Relaxed structures: Sc2PBi

In Sc2PBi at 1.5 GPa, every P atom was replaced by As or Sb. Each began in the structure of Sc2PBi, and the atoms and the lattice relaxed at 1.5 GPa within its symmetry.

Sc2PBi (P63/mmc), at 1.5 GPa, relaxed in LDA (GPAW):
{"group": "P6_3/mmc", "cell": {"a": 3.71, "c": 13.852}, "sites": [["Bi", "2c", "1/3", "2/3", 0.25], ["P", "2a", 0, 0, 0], ["Sc", "4f", "1/3", "2/3", 0.6005]]}

Sc2PBi (P63/mmc), at 1.5 GPa, relaxed in LAK (VASP):
{"group": "P6_3/mmc", "cell": {"a": 3.94, "c": 13.65}, "sites": [["Bi", "2c", "1/3", "2/3", 0.25], ["P", "2a", 0, 0, 0], ["Sc", "4f", "1/3", "2/3", 0.6041]]}

Sc2PBi (P63/mmc), at 1.5 GPa, relaxed in TM (VASP):
{"group": "P6_3/mmc", "cell": {"a": 3.778, "c": 13.989}, "sites": [["Bi", "2c", "1/3", "2/3", 0.25], ["P", "2a", 0, 0, 0], ["Sc", "4f", "1/3", "2/3", 0.601]]}

Sc2PBi (P63/mmc), at 1.5 GPa, relaxed in vdW-DF-cx (SIESTA):
{"group": "P6_3/mmc", "cell": {"a": 3.788, "c": 13.957}, "sites": [["Bi", "2c", "1/3", "2/3", 0.25], ["P", "2a", 0, 0, 0], ["Sc", "4f", "1/3", "2/3", 0.6007]]}

Sc2AsBi (P63/mmc), at 1.5 GPa, relaxed in r2SCAN (our DFT code):
{"group": "P6_3/mmc", "cell": {"a": 4.005, "c": 13.419}, "sites": [["As", "2a", 0, 0, 0], ["Bi", "2c", "1/3", "2/3", 0.25], ["Sc", "4f", "1/3", "2/3", 0.6102]]}

Sc2AsBi (P63/mmc), at 1.5 GPa, relaxed in PBEsol (our DFT code):
{"group": "P6_3/mmc", "cell": {"a": 3.927, "c": 13.456}, "sites": [["As", "2a", 0, 0, 0], ["Bi", "2c", "1/3", "2/3", 0.25], ["Sc", "4f", "1/3", "2/3", 0.6085]]}

Sc2AsBi (P63/mmc), at 1.5 GPa, relaxed in LDA (GPAW):
{"group": "P6_3/mmc", "cell": {"a": 3.882, "c": 13.345}, "sites": [["As", "2a", 0, 0, 0], ["Bi", "2c", "1/3", "2/3", 0.25], ["Sc", "4f", "1/3", "2/3", 0.6085]]}

Sc2AsBi (P63/mmc), at 1.5 GPa, relaxed in TM (VASP):
{"group": "P6_3/mmc", "cell": {"a": 3.946, "c": 13.514}, "sites": [["As", "2a", 0, 0, 0], ["Bi", "2c", "1/3", "2/3", 0.25], ["Sc", "4f", "1/3", "2/3", 0.6091]]}

Sc2AsBi (P63/mmc), at 1.5 GPa, relaxed in HSE06 (our DFT code):
{"group": "P6_3/mmc", "cell": {"a": 4.002, "c": 13.377}, "sites": [["As", "2a", 0, 0, 0], ["Bi", "2c", "1/3", "2/3", 0.25], ["Sc", "4f", "1/3", "2/3", 0.6109]]}

Sc2SbBi (P63/mmc), at 1.5 GPa, relaxed in r2SCAN (our DFT code):
{"group": "P6_3/mmc", "cell": {"a": 4.177, "c": 13.741}, "sites": [["Bi", "2c", "1/3", "2/3", 0.25], ["Sb", "2a", 0, 0, 0], ["Sc", "4f", "1/3", "2/3", 0.6197]]}

Sc2SbBi (P63/mmc), at 1.5 GPa, relaxed in PBEsol (our DFT code):
{"group": "P6_3/mmc", "cell": {"a": 4.12, "c": 13.611}, "sites": [["Bi", "2c", "1/3", "2/3", 0.25], ["Sb", "2a", 0, 0, 0], ["Sc", "4f", "1/3", "2/3", 0.6193]]}

Sc2SbBi (P63/mmc), at 1.5 GPa, relaxed in LDA (GPAW):
{"group": "P6_3/mmc", "cell": {"a": 4.073, "c": 13.47}, "sites": [["Bi", "2c", "1/3", "2/3", 0.25], ["Sb", "2a", 0, 0, 0], ["Sc", "4f", "1/3", "2/3", 0.6192]]}

Sc2SbBi (P63/mmc), at 1.5 GPa, relaxed in LAK (VASP):
{"group": "P6_3/mmc", "cell": {"a": 4.242, "c": 13.863}, "sites": [["Bi", "2c", "1/3", "2/3", 0.25], ["Sb", "2a", 0, 0, 0], ["Sc", "4f", "1/3", "2/3", 0.6191]]}

Sc2SbBi (P63/mmc), at 1.5 GPa, relaxed in TM (VASP):
{"group": "P6_3/mmc", "cell": {"a": 4.138, "c": 13.663}, "sites": [["Bi", "2c", "1/3", "2/3", 0.25], ["Sb", "2a", 0, 0, 0], ["Sc", "4f", "1/3", "2/3", 0.6192]]}

Sc2SbBi (P63/mmc), at 1.5 GPa, relaxed in HSE06 (our DFT code):
{"group": "P6_3/mmc", "cell": {"a": 4.171, "c": 13.688}, "sites": [["Bi", "2c", "1/3", "2/3", 0.25], ["Sb", "2a", 0, 0, 0], ["Sc", "4f", "1/3", "2/3", 0.6199]]}

Sc2SbBi (P63/mmc), at 1.5 GPa, relaxed in vdW-DF-cx (SIESTA):
{"group": "P6_3/mmc", "cell": {"a": 4.151, "c": 13.688}, "sites": [["Bi", "2c", "1/3", "2/3", 0.25], ["Sb", "2a", 0, 0, 0], ["Sc", "4f", "1/3", "2/3", 0.6193]]}
